Relaxed structures: P4/mmm FePt(101) on P63/mcm Nb5N6(0001)

2 cells of FePt(101) on 1 of Nb5N6(0001), with [11-1] along [11-20]; the film is strained by −2.2% and −4.7% in the plane and +3.8% along its normal. The learned potential PET-MAD placed the film on the substrate, for up to three pairs of terminations. DFT then relaxed up to 6 Å on each side of the interface, with the rest of the substrate held and the rest of the film rigid, and the same atoms of each slab alone.

The interface (12 Fe, 18 N, 15 Nb and 12 Pt atoms), relaxed in r2SCAN+rVV10:
57
Lattice="5.1997 0 0 -2.5999 4.5031 0 0 0 43.2" pbc="T T F"
Nb 2.602 1.495 7.209
N 1.774 0.042 8.107
N 4.275 1.511 8.104
N 1.756 2.943 8.099
Nb 0.817 1.484 9.454
Nb -1.718 3.052 9.455
Nb 0.909 4.462 9.455
N 1.768 0.008 10.77
N 4.308 1.524 10.768
N 1.727 2.965 10.769
Nb 2.603 1.497 12.047
Nb 0 2.998 12.041
N 3.43 0 13.317
N 0.885 1.532 13.317
N -1.715 2.971 13.317
Nb 1.687 0 14.648
Nb -0.843 1.461 14.648
Nb 1.756 3.042 14.648
N 3.43 0 15.978
N 0.885 1.532 15.978
N -1.715 2.971 15.978
Nb 0 3.002 17.235
Nb 2.602 1.505 17.296
N 1.755 0.01 18.471
N 4.315 1.519 18.477
N 1.726 2.984 18.473
Nb 0.809 1.484 19.813
Nb -1.722 3.069 19.81
Nb 0.907 4.468 19.813
N 1.786 0.073 21.087
N 4.258 1.519 21.112
N 1.753 2.937 21.112
Nb 2.612 1.527 22.163
Pt 1.937 0.425 24.542
Fe 4.536 0.454 24.509
Fe 0.594 2.709 24.503
Pt 3.232 2.697 24.535
Pt 0.432 1.309 26.761
Fe 3.019 1.32 26.822
Pt 1.727 3.565 26.76
Fe -0.881 3.562 26.867
Pt -0.865 2.061 29.042
Fe 1.73 2.065 29.036
Fe -2.17 4.316 29.035
Pt 0.434 4.314 29.042
Pt 1.732 0.565 31.281
Fe 4.332 0.565 31.281
Fe 0.432 2.816 31.281
Pt 3.032 2.816 31.281
Pt 0.364 1.355 33.561
Fe 2.963 1.355 33.561
Fe -0.936 3.606 33.561
Pt 1.663 3.606 33.561
Pt -1.005 2.145 35.841
Fe 1.595 2.145 35.841
Fe -2.305 4.396 35.841
Pt 0.295 4.396 35.841

The strained slab of P4/mmm FePt(101) alone (12 Fe and 12 Pt atoms), relaxed in r2SCAN+rVV10:
24
Lattice="5.1997 0 0 -2.5999 4.5031 0 0 0 25.6" pbc="T T F"
Fe 4.697 0.451 7.042
Fe 0.804 2.716 7.042
Pt 2.104 0.455 7.35
Pt 3.417 2.7 7.352
Pt 0.229 1.538 9.324
Pt 1.533 3.787 9.33
Fe 2.816 1.543 9.595
Fe -1.081 3.798 9.595
Fe 0.249 0.026 11.672
Pt 2.87 0.013 11.716
Pt -1.031 2.266 11.714
Fe 1.548 2.277 11.672
Pt 1.56 0.77 13.94
Fe 4.16 0.77 13.94
Fe 0.26 3.021 13.94
Pt 2.86 3.021 13.94
Pt 0.191 1.56 16.22
Fe 2.791 1.56 16.22
Fe -1.108 3.811 16.22
Pt 1.491 3.811 16.22
Fe 0.123 0.098 18.5
Pt 2.723 0.098 18.5
Pt -1.177 2.35 18.5
Fe 1.423 2.35 18.5
